Relaxed structures: Pm-3m MgPd(110) on Pm-3m MgAu(110)

2 cells of MgPd(110) on 2 of MgAu(110), with [1-1-1] along [1-11]; the film is strained by +3.5% and +3.5% in the plane and −2.7% along its normal. The learned potential PET-MAD placed the film on the substrate, for up to three pairs of terminations. DFT then relaxed up to 6 Å on each side of the interface, with the rest of the substrate held and the rest of the film rigid, and the same atoms of each slab alone.

The interface (10 Au, 22 Mg and 12 Pd atoms), relaxed in r2SCAN+rVV10:
44
Lattice="3.2533 4.6009 0 -3.2533 4.6009 0 0 0 35.84" pbc="T T F"
Mg -0.001 0 6.796
Mg 0 4.601 6.796
Au -1.626 6.899 6.96
Au 1.627 6.899 6.96
Mg -0.002 2.301 9.156
Au -1.63 4.6 9.152
Au 1.623 4.6 9.152
Mg -0.002 6.902 9.156
Mg 0 0 11.448
Au -1.627 2.3 11.448
Au 1.627 2.3 11.448
Mg 0 4.601 11.448
Mg 0.002 2.304 13.742
Au -1.625 4.606 13.746
Au 1.631 4.604 13.746
Mg 0.003 6.904 13.744
Au -1.62 2.3 16.032
Mg -3.248 4.597 16.036
Mg 0.005 4.6 16.034
Au -1.624 6.901 16.031
Pd -1.619 4.577 18.241
Pd 1.632 4.578 18.241
Mg 0.007 2.278 18.274
Mg 0.007 6.879 18.273
Mg 0.007 4.573 20.411
Pd -1.618 6.873 20.429
Pd 1.633 6.872 20.429
Mg 0.008 9.174 20.41
Mg 0.008 2.271 22.579
Pd -1.619 4.57 22.582
Pd 1.635 4.57 22.582
Mg 0.008 6.87 22.579
Mg 0.008 4.569 24.746
Pd -1.619 6.87 24.746
Pd 1.635 6.87 24.746
Mg 0.008 9.17 24.746
Mg 0.01 2.268 26.871
Pd -1.619 4.567 26.907
Pd 1.634 4.567 26.907
Mg 0.01 6.869 26.871
Pd -1.618 6.869 28.904
Pd 1.635 6.869 28.904
Mg 0.008 4.57 29.103
Mg 0.008 9.17 29.103

The slab of Pm-3m MgAu(110) alone (10 Au and 10 Mg atoms), relaxed in r2SCAN+rVV10:
20
Lattice="3.2533 4.6009 0 -3.2533 4.6009 0 0 0 22.4" pbc="T T F"
Mg -0.001 0 6.543
Mg 0 4.601 6.543
Au -1.626 6.899 6.707
Au 1.627 6.899 6.707
Mg -0.002 2.301 8.902
Au -1.63 4.6 8.899
Au 1.623 4.6 8.899
Mg -0.002 6.902 8.902
Mg 0 0 11.194
Au -1.627 2.3 11.194
Au 1.627 2.3 11.194
Mg 0 4.601 11.194
Mg 0 2.301 13.464
Au -1.625 4.602 13.494
Au 1.627 4.601 13.496
Mg 0.002 6.902 13.454
Au -1.626 2.302 15.654
Au -1.624 6.902 15.652
Mg 0.003 0.008 15.847
Mg 0.002 4.595 15.847

The strained slab of Pm-3m MgPd(110) alone (12 Mg and 12 Pd atoms), relaxed in r2SCAN+rVV10:
24
Lattice="3.2533 4.6009 0 -3.2533 4.6009 0 0 0 24" pbc="T T F"
Mg 0.007 2.271 6.52
Mg 0.007 6.872 6.52
Pd -1.619 4.572 6.745
Pd 1.634 4.572 6.745
Pd -1.619 6.871 8.725
Pd 1.634 6.871 8.725
Mg 0.008 4.57 8.775
Mg 0.008 9.171 8.775
Mg 0.008 2.27 10.893
Pd -1.619 4.57 10.929
Pd 1.635 4.57 10.929
Mg 0.008 6.871 10.893
Mg 0.008 4.571 13.072
Pd -1.619 6.871 13.072
Pd 1.635 6.871 13.072
Mg 0.008 9.172 13.072
Mg 0.01 2.27 15.197
Pd -1.619 4.568 15.233
Pd 1.634 4.568 15.233
Mg 0.01 6.871 15.197
Pd -1.618 6.87 17.23
Pd 1.635 6.87 17.23
Mg 0.008 4.571 17.429
Mg 0.008 9.172 17.429
